Relaxed crystal structures

SnTa2Se4 (Imm2), relaxed in r2SCAN:
{"group": "Imm2", "cell": {"a": 3.454, "b": 16.005, "c": 6.065}, "sites": [["Sn", "2a", 0, 0, 0], ["Ta", "4d", 0, 0.2493, 0.0715], ["Se", "4d", 0, 0.1469, 0.735], ["Se", "4d", 0, 0.3534, 0.7438]]}

Na2Ca2Ta3O10 (I4/mmm), relaxed in r2SCAN:
{"group": "I4/mmm", "cell": {"a": 3.951, "c": 28.393}, "sites": [["Na", "4e", 0, 0, 0.2883], ["Ca", "4e", 0, 0, 0.4228], ["Ta", "2a", 0, 0, 0], ["Ta", "4e", 0, 0, 0.1443], ["O", "4c", 0, 0.5, 0], ["O", "4e", 0, 0, 0.0688], ["O", "4e", 0, 0, 0.2092], ["O", "8g", 0, 0.5, 0.1337]]}

Li2Ca2Ta3O10 (I4/mmm), relaxed in r2SCAN:
{"group": "I4/mmm", "cell": {"a": 3.951, "c": 26.145}, "sites": [["Li", "4d", 0, 0.5, 0.25], ["Ca", "4e", 0, 0, 0.4152], ["Ta", "2a", 0, 0, 0], ["Ta", "4e", 0, 0, 0.1555], ["O", "4c", 0, 0.5, 0], ["O", "4e", 0, 0, 0.075], ["O", "4e", 0, 0, 0.2272], ["O", "8g", 0, 0.5, 0.1447]]}

Li2LaTa2O7 (I4/mmm), relaxed in r2SCAN:
{"group": "I4/mmm", "cell": {"a": 3.97, "c": 18.243}, "sites": [["Li", "4d", 0, 0.5, 0.25], ["La", "2a", 0, 0, 0], ["Ta", "4e", 0, 0, 0.3854], ["O", "2b", 0, 0, 0.5], ["O", "4e", 0, 0, 0.2824], ["O", "8g", 0, 0.5, 0.0985]]}

Li2YTa2O7 (I4/mmm), relaxed in r2SCAN:
{"group": "I4/mmm", "cell": {"a": 3.927, "c": 18.296}, "sites": [["Li", "4d", 0, 0.5, 0.25], ["Y", "2a", 0, 0, 0], ["Ta", "4e", 0, 0, 0.3887], ["O", "2b", 0, 0, 0.5], ["O", "4e", 0, 0, 0.2852], ["O", "8g", 0, 0.5, 0.0921]]}

PbTaSe2 (P-6m2), relaxed in r2SCAN:
{"group": "P-6m2", "cell": {"a": 3.471, "c": 8.982}, "sites": [["Pb", "1a", 0, 0, 0], ["Ta", "1b", 0, 0, 0.5], ["Se", "2h", "1/3", "2/3", 0.3157]]}

Li2LaNb2O7 (I4/mmm), relaxed in r2SCAN:
{"group": "I4/mmm", "cell": {"a": 3.971, "c": 18.206}, "sites": [["Li", "4d", 0, 0.5, 0.25], ["La", "2a", 0, 0, 0], ["Nb", "4e", 0, 0, 0.3846], ["O", "2b", 0, 0, 0.5], ["O", "4e", 0, 0, 0.2817], ["O", "8g", 0, 0.5, 0.0984]]}
